Relaxed structures from a DFT study of Cu at the coincidence interface of Mo(110) with Ru(0001)

They can include metastable forms and reference structures, such as a clean host or a free molecule. Learned potentials proposed many of the starting structures, and made any amorphous part.

A periodic cell (CuMo89Ru64), relaxed in r2SCAN with the first 31 atoms held:
154
Lattice="-5.4571 -7.7175 0 11.8238 -2.5725 0 -0.0549 -0.0776 21.9907" pbc="T T T"
Ru -0.762 -8.306 18.39
Ru -5.352 -7.652 18.4
Ru 6.519 -7.525 18.443
Ru 1.784 -7.045 18.424
Ru 4.373 -6.079 18.427
Ru -0.421 -5.485 18.424
Ru 6.842 -4.699 18.4
Ru 9.372 -3.754 18.443
Ru 4.514 -3.25 18.439
Ru -0.374 -2.723 18.427
Ru 2.247 -1.646 18.439
Ru 4.053 -8.742 18.524
Ru -2.884 -6.584 18.488
Ru 9.046 -6.485 18.524
Ru 7.026 -2.016 18.488
Ru 2.083 -4.283 18.559
Mo -3.232 -7.916 20.695
Mo 2.267 -7.928 20.73
Mo 4.991 -7.882 20.741
Mo 7.729 -7.918 20.704
Mo -0.415 -7.815 20.73
Mo 1.317 -5.367 20.724
Mo 6.768 -5.431 20.709
Mo -1.415 -5.324 20.73
Mo 4.039 -5.251 20.724
Mo 9.545 -5.314 20.741
Mo 0.518 -2.761 20.724
Mo 5.887 -2.788 20.695
Mo 11.262 -2.821 20.709
Mo 3.181 -2.73 20.727
Mo 8.598 -2.744 20.704
Mo 1.399 -9.123 0.95
Mo 4.121 -9.129 0.96
Mo 6.849 -9.131 0.955
Mo 5.942 -6.555 0.966
Mo 8.666 -6.554 0.96
Mo -2.246 -6.547 0.951
Mo 0.492 -6.541 0.981
Mo 3.213 -6.541 0.967
Mo -0.415 -3.974 0.966
Mo 2.312 -3.97 0.97
Mo 5.039 -3.973 0.954
Mo 7.755 -3.985 0.954
Mo 10.484 -3.979 0.964
Mo 1.397 -1.397 0.954
Mo 4.131 -1.393 0.953
Mo -3.148 -7.84 3.189
Mo -0.416 -7.837 3.18
Mo 2.31 -7.84 3.184
Mo 5.036 -7.841 3.188
Mo 7.762 -7.842 3.185
Mo -1.334 -5.267 3.187
Mo 1.4 -5.263 3.19
Mo 4.132 -5.265 3.191
Mo 6.853 -5.271 3.18
Mo 9.584 -5.27 3.186
Mo 0.49 -2.691 3.183
Mo 3.219 -2.689 3.185
Mo 5.945 -2.694 3.185
Mo 8.671 -2.698 3.186
Mo 11.401 -2.699 3.179
Mo 1.398 -9.129 5.418
Mo 4.131 -9.13 5.408
Mo 6.858 -9.132 5.419
Mo -2.237 -6.558 5.404
Mo 0.494 -6.557 5.409
Mo 3.224 -6.554 5.416
Mo 5.956 -6.567 5.43
Mo 8.673 -6.558 5.415
Mo -0.414 -3.979 5.412
Mo 2.314 -3.98 5.422
Mo 5.043 -3.987 5.414
Mo 7.763 -3.987 5.413
Mo 10.494 -3.99 5.419
Mo 1.396 -1.412 5.41
Mo 4.134 -1.413 5.416
Mo -3.15 -7.877 7.628
Mo 5.034 -7.85 7.632
Mo -0.431 -7.826 7.621
Mo 2.323 -7.847 7.633
Mo -1.321 -5.258 7.626
Mo 1.412 -5.266 7.628
Mo 6.858 -5.289 7.646
Mo 9.584 -5.283 7.627
Mo 3.23 -2.695 7.644
Mo 5.949 -2.705 7.646
Mo 8.677 -2.708 7.638
Mo 11.396 -2.71 7.644
Mo 7.811 -7.887 7.674
Mo 4.132 -5.269 7.653
Mo 0.495 -2.701 7.652
Mo 0.469 -6.604 9.799
Cu -2.344 -6.53 9.778
Mo 4.212 -1.295 9.843
Mo 1.406 -9.182 9.853
Mo 6.829 -9.173 9.852
Mo 4.131 -9.097 9.872
Mo 5.981 -6.672 9.853
Mo 3.215 -6.5 9.881
Mo 8.718 -6.528 9.89
Mo -0.384 -4.012 9.864
Mo 2.298 -3.99 9.889
Mo 5.013 -3.999 9.891
Mo 7.747 -3.999 9.851
Mo 10.407 -4.032 9.861
Mo 1.417 -1.42 9.875
Ru 8.071 -7.771 12.024
Ru 1.148 -5.597 12.022
Ru 8.624 -2.359 12.033
Ru 0.799 -8.284 12.127
Ru -3.869 -7.806 12.091
Ru -1.322 -6.79 12.118
Ru 3.641 -4.579 12.131
Ru 6.169 -3.357 12.112
Ru 1.264 -2.908 12.133
Ru 3.742 -1.904 12.137
Ru 5.663 -8.863 12.157
Ru 3.385 -7.341 12.172
Ru 5.851 -5.987 12.179
Ru 8.393 -4.991 12.166
Ru -1.242 -4.047 12.171
Ru -0.818 -1.275 12.2
Ru -0.744 -8.241 14.201
Ru 6.566 -7.533 14.238
Ru 1.794 -7.065 14.224
Ru -2.938 -6.577 14.237
Ru -0.458 -5.484 14.207
Ru 4.542 -3.261 14.246
Ru 7.04 -2.054 14.238
Ru 2.21 -1.616 14.245
Ru 6.386 -10.256 14.262
Ru 4.066 -8.736 14.286
Ru 9.038 -6.461 14.289
Ru 4.293 -5.991 14.259
Ru 6.833 -4.79 14.257
Ru 2.043 -4.33 14.257
Ru 9.336 -3.71 14.253
Ru -0.271 -2.76 14.259
Ru 5.647 -8.834 16.338
Ru 0.864 -8.356 16.324
Ru -3.828 -7.877 16.301
Ru 8.141 -7.752 16.318
Ru -1.36 -6.777 16.325
Ru 5.913 -6.087 16.34
Ru 1.136 -5.607 16.284
Ru 8.42 -5.01 16.343
Ru 3.62 -4.553 16.334
Ru -1.178 -4.068 16.342
Ru 10.925 -3.84 16.344
Ru 6.116 -3.333 16.298
Ru 1.31 -2.921 16.336
Ru 8.609 -2.296 16.323
Ru 3.809 -1.832 16.298
Ru 3.366 -7.283 16.35

A slab (CuMo89Ru64), relaxed in r2SCAN with the first 31 atoms held:
154
Lattice="-5.4571 -7.7175 0 11.8238 -2.5725 0 0 0 32.57" pbc="T T F"
Ru -0.761 -8.306 12.695
Ru -5.352 -7.652 12.705
Ru 6.519 -7.525 12.748
Ru 1.785 -7.045 12.729
Ru 4.373 -6.079 12.733
Ru -0.421 -5.485 12.729
Ru 6.843 -4.699 12.705
Ru 9.372 -3.754 12.748
Ru 4.515 -3.25 12.744
Ru -0.373 -2.723 12.733
Ru 2.247 -1.647 12.744
Ru 4.053 -8.742 12.829
Ru -2.884 -6.584 12.793
Ru 9.047 -6.485 12.829
Ru 7.027 -2.016 12.793
Ru 2.083 -4.283 12.865
Mo -3.232 -7.916 15
Mo 2.268 -7.928 15.035
Mo 4.991 -7.882 15.046
Mo 7.729 -7.918 15.009
Mo -0.414 -7.815 15.035
Mo 1.317 -5.367 15.029
Mo 6.769 -5.432 15.014
Mo -1.415 -5.324 15.035
Mo 4.04 -5.251 15.029
Mo 9.545 -5.314 15.046
Mo 0.519 -2.761 15.029
Mo 5.887 -2.788 15
Mo 11.263 -2.821 15.014
Mo 3.182 -2.73 15.032
Mo 8.598 -2.745 15.009
Ru 5.663 -8.871 6.511
Ru 0.883 -8.382 6.509
Ru -3.888 -7.896 6.504
Ru 8.158 -7.74 6.501
Ru 3.388 -7.262 6.51
Ru -1.378 -6.783 6.509
Ru 5.892 -6.131 6.517
Ru 1.119 -5.647 6.506
Ru 8.392 -5.009 6.512
Ru 3.622 -4.539 6.501
Ru -1.158 -4.05 6.51
Ru 10.896 -3.881 6.517
Ru 6.125 -3.402 6.503
Ru 1.332 -2.921 6.5
Ru 8.626 -2.281 6.502
Ru 3.842 -1.798 6.5
Ru 4.069 -8.707 8.544
Ru -0.704 -8.227 8.518
Ru 6.581 -7.569 8.536
Ru 1.802 -7.083 8.524
Ru -2.963 -6.595 8.53
Ru 4.302 -5.974 8.529
Ru -0.46 -5.483 8.524
Ru 6.815 -4.826 8.519
Ru 2.04 -4.348 8.531
Ru -2.748 -3.888 8.544
Ru 9.312 -3.712 8.536
Ru 4.531 -3.246 8.519
Ru -0.248 -2.756 8.528
Ru 7.045 -2.096 8.53
Ru 2.247 -1.632 8.518
Ru -0.004 -0.004 8.519
Ru 5.652 -8.851 10.637
Ru 0.877 -8.368 10.634
Ru -3.838 -7.896 10.604
Ru 8.15 -7.75 10.629
Ru 3.374 -7.274 10.642
Ru -1.365 -6.781 10.634
Ru 5.911 -6.1 10.632
Ru 1.142 -5.616 10.608
Ru 8.412 -5.015 10.637
Ru 3.626 -4.55 10.639
Ru -1.166 -4.063 10.642
Ru 6.111 -3.355 10.604
Ru 1.317 -2.92 10.639
Ru 8.619 -2.291 10.629
Ru 3.819 -1.828 10.597
Ru -0.904 -1.281 10.632
Mo 6.792 -9.202 17.247
Mo -2.3 -6.623 17.24
Mo 7.701 -4.058 17.246
Mo 4.983 -4.046 17.249
Mo 1.34 -1.469 17.249
Mo 4.074 -1.465 17.247
Mo 6.798 -1.479 17.243
Mo 4.067 -9.201 17.254
Mo 0.432 -6.616 17.276
Mo 3.157 -6.616 17.259
Mo 5.884 -6.624 17.253
Mo 8.609 -6.627 17.255
Mo 10.43 -4.052 17.259
Mo -0.474 -4.047 17.26
Mo 2.252 -4.043 17.262
Mo -3.211 -7.907 19.477
Mo -0.478 -7.906 19.47
Mo 2.251 -7.911 19.472
Mo 4.978 -7.909 19.477
Mo 7.705 -7.912 19.462
Mo -1.396 -5.333 19.476
Mo 1.34 -5.336 19.478
Mo 4.068 -5.332 19.472
Mo 6.796 -5.342 19.471
Mo 9.526 -5.333 19.481
Mo 0.433 -2.762 19.472
Mo 3.161 -2.76 19.471
Mo 5.887 -2.763 19.473
Mo 8.61 -2.764 19.471
Mo 11.339 -2.768 19.475
Mo 4.063 -9.193 21.701
Mo 6.798 -9.191 21.706
Mo -2.302 -6.623 21.701
Mo 0.431 -6.623 21.697
Mo 3.156 -6.621 21.701
Mo 5.889 -6.623 21.701
Mo 8.61 -6.623 21.706
Mo -0.475 -4.052 21.703
Mo 10.434 -4.051 21.695
Mo 2.243 -4.045 21.714
Mo 4.98 -4.049 21.695
Mo 7.705 -4.046 21.704
Mo 1.339 -1.478 21.702
Mo 4.066 -1.478 21.7
Mo 6.8 -1.482 21.711
Mo -0.482 -7.908 23.941
Mo 2.244 -7.908 23.938
Mo 4.966 -7.905 23.95
Mo 9.515 -5.359 23.914
Mo -1.379 -5.341 23.949
Mo 1.343 -5.335 23.939
Mo 4.068 -5.338 23.941
Mo 3.163 -2.768 23.936
Mo 5.881 -2.759 23.939
Mo 11.353 -2.74 23.915
Mo -3.201 -7.918 23.953
Mo 7.705 -7.908 23.96
Mo 6.788 -5.325 23.953
Mo 8.651 -2.79 23.969
Mo 0.392 -2.737 23.971
Mo 6.772 -9.211 26.04
Mo 8.638 -6.605 26.041
Cu 10.433 -4.05 26.028
Mo 4.035 -9.147 26.054
Mo -2.294 -6.628 26.058
Mo 0.42 -6.63 26.073
Mo 3.167 -6.614 26.071
Mo 5.882 -6.615 26.058
Mo -0.447 -4.097 26.054
Mo 4.962 -4.058 26.078
Mo 2.235 -4.039 26.067
Mo 7.647 -4.028 26.052
Mo 1.399 -1.501 26.051
Mo 4.082 -1.468 26.077
Mo 6.806 -1.49 26.065

A slab (CuMo90Ru64), relaxed in r2SCAN with the first 31 atoms held:
155
Lattice="-5.4571 -7.7175 0 11.8238 -2.5725 0 0 0 32.57" pbc="T T F"
Ru -0.761 -8.306 12.695
Ru -5.352 -7.652 12.705
Ru 6.519 -7.525 12.748
Ru 1.785 -7.045 12.729
Ru 4.373 -6.079 12.733
Ru -0.421 -5.485 12.729
Ru 6.843 -4.699 12.705
Ru 9.372 -3.754 12.748
Ru 4.515 -3.25 12.744
Ru -0.373 -2.723 12.733
Ru 2.247 -1.647 12.744
Ru 4.053 -8.742 12.829
Ru -2.884 -6.584 12.793
Ru 9.047 -6.485 12.829
Ru 7.027 -2.016 12.793
Ru 2.083 -4.283 12.865
Mo -3.232 -7.916 15
Mo 2.268 -7.928 15.035
Mo 4.991 -7.882 15.046
Mo 7.729 -7.918 15.009
Mo -0.414 -7.815 15.035
Mo 1.317 -5.367 15.029
Mo 6.769 -5.432 15.014
Mo -1.415 -5.324 15.035
Mo 4.04 -5.251 15.029
Mo 9.545 -5.314 15.046
Mo 0.519 -2.761 15.029
Mo 5.887 -2.788 15
Mo 11.263 -2.821 15.014
Mo 3.182 -2.73 15.032
Mo 8.598 -2.745 15.009
Ru 5.663 -8.871 6.511
Ru 0.883 -8.382 6.51
Ru -3.888 -7.896 6.504
Ru 8.157 -7.74 6.501
Ru 3.387 -7.262 6.511
Ru -1.379 -6.782 6.51
Ru 5.892 -6.131 6.518
Ru 1.119 -5.647 6.506
Ru 8.392 -5.009 6.512
Ru 3.622 -4.539 6.501
Ru -1.158 -4.049 6.51
Ru 10.896 -3.88 6.517
Ru 6.125 -3.402 6.503
Ru 1.332 -2.921 6.5
Ru 8.626 -2.281 6.501
Ru 3.841 -1.798 6.501
Ru 4.069 -8.707 8.544
Ru -0.704 -8.227 8.518
Ru 6.582 -7.569 8.536
Ru 1.802 -7.082 8.524
Ru -2.963 -6.594 8.53
Ru 4.302 -5.974 8.529
Ru -0.46 -5.482 8.524
Ru 6.815 -4.826 8.519
Ru 2.04 -4.347 8.531
Ru -2.748 -3.888 8.544
Ru 9.312 -3.711 8.536
Ru 4.53 -3.246 8.519
Ru -0.248 -2.756 8.529
Ru 11.819 -2.577 8.519
Ru 7.045 -2.095 8.53
Ru 2.246 -1.632 8.519
Ru 5.651 -8.851 10.637
Ru 0.876 -8.367 10.634
Ru -3.839 -7.895 10.604
Ru 8.15 -7.75 10.629
Ru 3.374 -7.274 10.642
Ru -1.365 -6.781 10.634
Ru 5.91 -6.1 10.632
Ru 1.142 -5.616 10.608
Ru 8.411 -5.015 10.637
Ru 3.626 -4.55 10.639
Ru -1.166 -4.063 10.642
Ru 6.11 -3.354 10.604
Ru 1.317 -2.92 10.639
Ru 8.619 -2.291 10.628
Ru 3.819 -1.828 10.597
Ru -0.905 -1.281 10.632
Mo 6.791 -9.204 17.245
Mo -2.304 -6.621 17.243
Mo 7.698 -4.057 17.245
Mo 4.98 -4.046 17.247
Mo 1.341 -1.471 17.248
Mo 4.074 -1.466 17.246
Mo 6.797 -1.479 17.243
Mo 4.065 -9.201 17.251
Mo 0.432 -6.617 17.275
Mo 3.155 -6.615 17.258
Mo 5.885 -6.627 17.256
Mo 8.61 -6.626 17.254
Mo 10.43 -4.053 17.255
Mo -0.473 -4.048 17.259
Mo 2.251 -4.043 17.263
Mo -3.211 -7.908 19.474
Mo -0.481 -7.906 19.468
Mo 2.25 -7.912 19.472
Mo 4.976 -7.907 19.472
Mo 7.703 -7.911 19.471
Mo -1.396 -5.334 19.474
Mo 1.337 -5.336 19.479
Mo 4.068 -5.333 19.472
Mo 6.792 -5.34 19.469
Mo 9.522 -5.336 19.475
Mo 0.43 -2.762 19.472
Mo 3.16 -2.76 19.473
Mo 5.885 -2.765 19.475
Mo 8.609 -2.767 19.468
Mo 11.338 -2.767 19.466
Mo 4.066 -9.196 21.7
Mo 6.796 -9.195 21.701
Mo -2.301 -6.624 21.7
Mo 0.425 -6.622 21.703
Mo 3.153 -6.62 21.703
Mo 5.884 -6.621 21.702
Mo 8.609 -6.621 21.705
Mo -0.483 -4.05 21.705
Mo 4.978 -4.051 21.703
Mo 7.702 -4.051 21.704
Mo 10.433 -4.054 21.699
Mo 2.246 -4.05 21.703
Mo 1.336 -1.476 21.702
Mo 4.064 -1.478 21.705
Mo 6.788 -1.477 21.698
Mo -3.21 -7.91 23.946
Mo -0.487 -7.909 23.946
Mo 2.241 -7.907 23.936
Mo 4.966 -7.922 23.918
Mo 7.704 -7.914 23.944
Mo -1.403 -5.331 23.949
Mo 1.334 -5.333 23.948
Mo 4.059 -5.336 23.947
Mo 9.524 -5.339 23.946
Mo 0.427 -2.767 23.948
Mo 3.163 -2.77 23.947
Mo 5.881 -2.759 23.947
Mo 8.618 -2.753 23.916
Mo 11.344 -2.767 23.937
Mo 6.793 -5.336 23.957
Mo 4.064 -9.196 26.036
Mo 6.794 -9.196 26.07
Mo 5.855 -6.664 26.063
Mo -2.308 -6.615 26.075
Mo 0.42 -6.617 26.069
Mo 3.153 -6.622 26.069
Mo 8.609 -6.622 26.122
Mo 2.253 -4.054 26.078
Mo 4.972 -4.05 26.12
Mo 10.43 -4.052 26.07
Mo -0.496 -4.05 26.075
Mo 7.73 -4.013 26.062
Mo 1.34 -1.486 26.067
Mo 4.067 -1.486 26.075
Mo 6.788 -1.478 26.069
Cu 6.784 -5.332 27.969

A slab (CuMo90Ru64), relaxed in r2SCAN with the first 31 atoms held:
155
Lattice="-5.4571 -7.7175 0 11.8238 -2.5725 0 0 0 32.57" pbc="T T F"
Ru -0.761 -8.306 12.695
Ru -5.352 -7.652 12.705
Ru 6.519 -7.525 12.748
Ru 1.785 -7.045 12.729
Ru 4.373 -6.079 12.733
Ru -0.421 -5.485 12.729
Ru 6.843 -4.699 12.705
Ru 9.372 -3.754 12.748
Ru 4.515 -3.25 12.744
Ru -0.373 -2.723 12.733
Ru 2.247 -1.647 12.744
Ru 4.053 -8.742 12.829
Ru -2.884 -6.584 12.793
Ru 9.047 -6.485 12.829
Ru 7.027 -2.016 12.793
Ru 2.083 -4.283 12.865
Mo -3.232 -7.916 15
Mo 2.268 -7.928 15.035
Mo 4.991 -7.882 15.046
Mo 7.729 -7.918 15.009
Mo -0.414 -7.815 15.035
Mo 1.317 -5.367 15.029
Mo 6.769 -5.432 15.014
Mo -1.415 -5.324 15.035
Mo 4.04 -5.251 15.029
Mo 9.545 -5.314 15.046
Mo 0.519 -2.761 15.029
Mo 5.887 -2.788 15
Mo 11.263 -2.821 15.014
Mo 3.182 -2.73 15.032
Mo 8.598 -2.745 15.009
Cu 11.818 -2.572 4.639
Ru 5.625 -8.808 6.502
Ru 0.883 -8.38 6.508
Ru -3.81 -7.912 6.493
Ru 8.15 -7.748 6.497
Ru 3.402 -7.269 6.513
Ru -1.386 -6.793 6.51
Ru 5.886 -6.142 6.518
Ru 1.113 -5.643 6.503
Ru 8.397 -4.999 6.511
Ru 3.624 -4.54 6.501
Ru -1.148 -4.04 6.51
Ru 10.86 -3.931 6.507
Ru 6.131 -3.404 6.5
Ru 1.328 -2.923 6.495
Ru 8.625 -2.287 6.497
Ru 3.832 -1.786 6.502
Ru -0.699 -8.228 8.519
Ru 6.586 -7.561 8.543
Ru 1.8 -7.08 8.521
Ru -2.957 -6.588 8.536
Ru 4.3 -5.971 8.53
Ru -0.458 -5.485 8.527
Ru 6.813 -4.825 8.522
Ru 2.039 -4.349 8.527
Ru -2.75 -3.891 8.539
Ru 9.303 -3.712 8.542
Ru 4.533 -3.248 8.517
Ru -0.245 -2.765 8.536
Ru 7.044 -2.096 8.527
Ru 2.252 -1.644 8.527
Ru -0.004 -0.006 8.499
Ru 4.056 -8.706 8.555
Ru 5.653 -8.852 10.629
Ru 0.877 -8.368 10.636
Ru -3.839 -7.895 10.597
Ru 8.149 -7.751 10.631
Ru 3.372 -7.271 10.642
Ru -1.365 -6.783 10.633
Ru 5.909 -6.1 10.631
Ru 1.145 -5.615 10.609
Ru 8.413 -5.018 10.636
Ru 3.625 -4.549 10.64
Ru -1.17 -4.062 10.642
Ru 6.11 -3.352 10.605
Ru 1.316 -2.921 10.643
Ru 8.617 -2.293 10.632
Ru 3.822 -1.828 10.597
Ru -0.906 -1.282 10.623
Mo 6.792 -9.203 17.246
Mo -2.302 -6.62 17.243
Mo 7.699 -4.057 17.245
Mo 4.982 -4.046 17.247
Mo 1.342 -1.47 17.248
Mo 4.075 -1.465 17.246
Mo 6.798 -1.479 17.244
Mo 4.066 -9.2 17.253
Mo 0.434 -6.617 17.275
Mo 3.156 -6.614 17.258
Mo 5.886 -6.626 17.256
Mo 8.611 -6.625 17.254
Mo 10.431 -4.053 17.255
Mo -0.472 -4.048 17.259
Mo 2.253 -4.042 17.262
Mo -3.209 -7.908 19.475
Mo -0.478 -7.905 19.468
Mo 2.252 -7.911 19.474
Mo 4.978 -7.908 19.474
Mo 7.706 -7.912 19.471
Mo -1.394 -5.333 19.473
Mo 1.339 -5.336 19.479
Mo 4.069 -5.332 19.471
Mo 6.794 -5.34 19.468
Mo 9.525 -5.335 19.474
Mo 0.432 -2.761 19.472
Mo 3.162 -2.759 19.472
Mo 5.887 -2.763 19.474
Mo 8.612 -2.765 19.47
Mo 11.341 -2.766 19.468
Mo 1.337 -9.195 21.7
Mo 4.069 -9.195 21.703
Mo 6.796 -9.194 21.703
Mo -2.298 -6.624 21.7
Mo 0.43 -6.622 21.702
Mo 3.159 -6.622 21.706
Mo 5.886 -6.622 21.701
Mo 8.614 -6.621 21.703
Mo 10.435 -4.05 21.701
Mo -0.48 -4.049 21.705
Mo 2.249 -4.049 21.703
Mo 4.98 -4.049 21.701
Mo 7.707 -4.049 21.703
Mo 1.338 -1.474 21.701
Mo 4.068 -1.477 21.706
Mo -3.208 -7.907 23.946
Mo -0.48 -7.909 23.945
Mo 2.249 -7.908 23.945
Mo 4.977 -7.91 23.946
Mo 7.706 -7.908 23.944
Mo -1.389 -5.336 23.945
Mo 1.34 -5.334 23.947
Mo 4.068 -5.336 23.946
Mo 6.797 -5.335 23.946
Mo 9.524 -5.336 23.946
Mo 0.43 -2.764 23.946
Mo 3.159 -2.763 23.943
Mo 5.888 -2.763 23.946
Mo 8.615 -2.763 23.944
Mo 11.344 -2.762 23.946
Mo 1.34 -9.194 26.068
Mo 4.069 -9.193 26.069
Mo 6.796 -9.194 26.068
Mo -2.299 -6.622 26.067
Mo 0.43 -6.622 26.069
Mo 3.158 -6.622 26.067
Mo 5.888 -6.622 26.068
Mo 8.616 -6.621 26.069
Mo 2.247 -4.051 26.07
Mo -0.48 -4.049 26.067
Mo 4.976 -4.049 26.067
Mo 7.707 -4.05 26.068
Mo 10.434 -4.048 26.068
Mo 1.341 -1.478 26.067
Mo 4.068 -1.476 26.068

A slab (CuMo90Ru64), relaxed in r2SCAN with the first 31 atoms held:
155
Lattice="-5.4571 -7.7175 0 11.8238 -2.5725 0 0 0 32.57" pbc="T T F"
Ru -0.761 -8.306 12.695
Ru -5.352 -7.652 12.705
Ru 6.519 -7.525 12.748
Ru 1.785 -7.045 12.729
Ru 4.373 -6.079 12.733
Ru -0.421 -5.485 12.729
Ru 6.843 -4.699 12.705
Ru 9.372 -3.754 12.748
Ru 4.515 -3.25 12.744
Ru -0.373 -2.723 12.733
Ru 2.247 -1.647 12.744
Ru 4.053 -8.742 12.829
Ru -2.884 -6.584 12.793
Ru 9.047 -6.485 12.829
Ru 7.027 -2.016 12.793
Ru 2.083 -4.283 12.865
Mo -3.232 -7.916 15
Mo 2.268 -7.928 15.035
Mo 4.991 -7.882 15.046
Mo 7.729 -7.918 15.009
Mo -0.414 -7.815 15.035
Mo 1.317 -5.367 15.029
Mo 6.769 -5.432 15.014
Mo -1.415 -5.324 15.035
Mo 4.04 -5.251 15.029
Mo 9.545 -5.314 15.046
Mo 0.519 -2.761 15.029
Mo 5.887 -2.788 15
Mo 11.263 -2.821 15.014
Mo 3.182 -2.73 15.032
Mo 8.598 -2.745 15.009
Cu 5.404 -1.989 4.571
Ru 5.661 -8.873 6.508
Ru 0.899 -8.365 6.501
Ru -3.882 -7.9 6.505
Ru 8.155 -7.741 6.5
Ru 3.388 -7.267 6.51
Ru -1.37 -6.789 6.504
Ru 5.893 -6.13 6.517
Ru 1.114 -5.652 6.506
Ru 8.392 -5.005 6.512
Ru 3.632 -4.525 6.492
Ru -1.159 -4.053 6.508
Ru 10.896 -3.882 6.514
Ru 6.139 -3.435 6.494
Ru 1.336 -2.923 6.5
Ru 8.618 -2.277 6.497
Ru 3.803 -1.793 6.495
Ru 4.071 -8.707 8.542
Ru -0.705 -8.228 8.518
Ru 6.579 -7.571 8.534
Ru 1.811 -7.072 8.534
Ru -2.962 -6.593 8.527
Ru 4.301 -5.974 8.526
Ru -0.46 -5.482 8.522
Ru 6.825 -4.843 8.533
Ru 2.039 -4.351 8.526
Ru -2.749 -3.886 8.541
Ru 9.315 -3.71 8.533
Ru 4.53 -3.248 8.518
Ru -0.249 -2.759 8.526
Ru 7.045 -2.098 8.53
Ru 2.226 -1.629 8.535
Ru -0.002 -0.005 8.517
Ru 5.651 -8.853 10.637
Ru 0.878 -8.367 10.629
Ru -3.839 -7.889 10.608
Ru 8.15 -7.749 10.629
Ru 3.377 -7.274 10.643
Ru -1.365 -6.781 10.63
Ru 5.908 -6.102 10.634
Ru 1.139 -5.614 10.609
Ru 8.415 -5.013 10.64
Ru 3.625 -4.55 10.635
Ru -1.167 -4.064 10.642
Ru 6.111 -3.358 10.599
Ru 1.317 -2.924 10.641
Ru 8.62 -2.291 10.624
Ru 3.819 -1.828 10.592
Ru -0.904 -1.281 10.632
Mo 6.792 -9.203 17.245
Mo -2.302 -6.62 17.243
Mo 7.699 -4.057 17.245
Mo 4.982 -4.046 17.247
Mo 1.341 -1.47 17.248
Mo 4.075 -1.466 17.246
Mo 6.799 -1.479 17.243
Mo 4.066 -9.2 17.253
Mo 0.434 -6.617 17.275
Mo 3.156 -6.614 17.258
Mo 5.886 -6.627 17.256
Mo 8.61 -6.625 17.254
Mo 10.431 -4.052 17.255
Mo -0.472 -4.048 17.258
Mo 2.252 -4.043 17.262
Mo -3.209 -7.908 19.474
Mo -0.478 -7.905 19.468
Mo 2.252 -7.911 19.474
Mo 4.977 -7.908 19.474
Mo 7.706 -7.912 19.47
Mo -1.394 -5.333 19.473
Mo 1.339 -5.336 19.479
Mo 4.069 -5.332 19.471
Mo 6.794 -5.34 19.468
Mo 9.525 -5.335 19.474
Mo 0.432 -2.761 19.472
Mo 3.162 -2.759 19.472
Mo 5.887 -2.763 19.474
Mo 8.612 -2.765 19.47
Mo 11.341 -2.766 19.468
Mo 1.337 -9.195 21.7
Mo 4.069 -9.195 21.702
Mo 6.796 -9.194 21.703
Mo -2.298 -6.624 21.7
Mo 0.43 -6.622 21.701
Mo 3.158 -6.622 21.705
Mo 5.886 -6.622 21.701
Mo 8.614 -6.621 21.702
Mo 10.435 -4.05 21.701
Mo -0.48 -4.049 21.705
Mo 2.249 -4.049 21.703
Mo 4.98 -4.05 21.701
Mo 7.707 -4.049 21.703
Mo 1.338 -1.474 21.701
Mo 4.068 -1.477 21.705
Mo -3.209 -7.907 23.945
Mo -0.48 -7.909 23.945
Mo 2.249 -7.908 23.945
Mo 4.977 -7.91 23.945
Mo 7.706 -7.908 23.943
Mo -1.389 -5.336 23.945
Mo 1.34 -5.334 23.946
Mo 4.068 -5.336 23.946
Mo 6.797 -5.335 23.946
Mo 9.524 -5.336 23.945
Mo 0.43 -2.763 23.946
Mo 3.158 -2.763 23.943
Mo 5.887 -2.763 23.946
Mo 8.615 -2.763 23.944
Mo 11.344 -2.762 23.946
Mo 1.34 -9.194 26.067
Mo 4.069 -9.193 26.069
Mo 6.795 -9.194 26.068
Mo -2.299 -6.622 26.067
Mo 0.43 -6.622 26.069
Mo 3.158 -6.622 26.066
Mo 5.888 -6.622 26.068
Mo 8.616 -6.621 26.069
Mo 2.247 -4.051 26.07
Mo -0.48 -4.049 26.067
Mo 4.976 -4.049 26.067
Mo 7.707 -4.05 26.068
Mo 10.433 -4.048 26.068
Mo 1.341 -1.478 26.067
Mo 4.068 -1.476 26.067
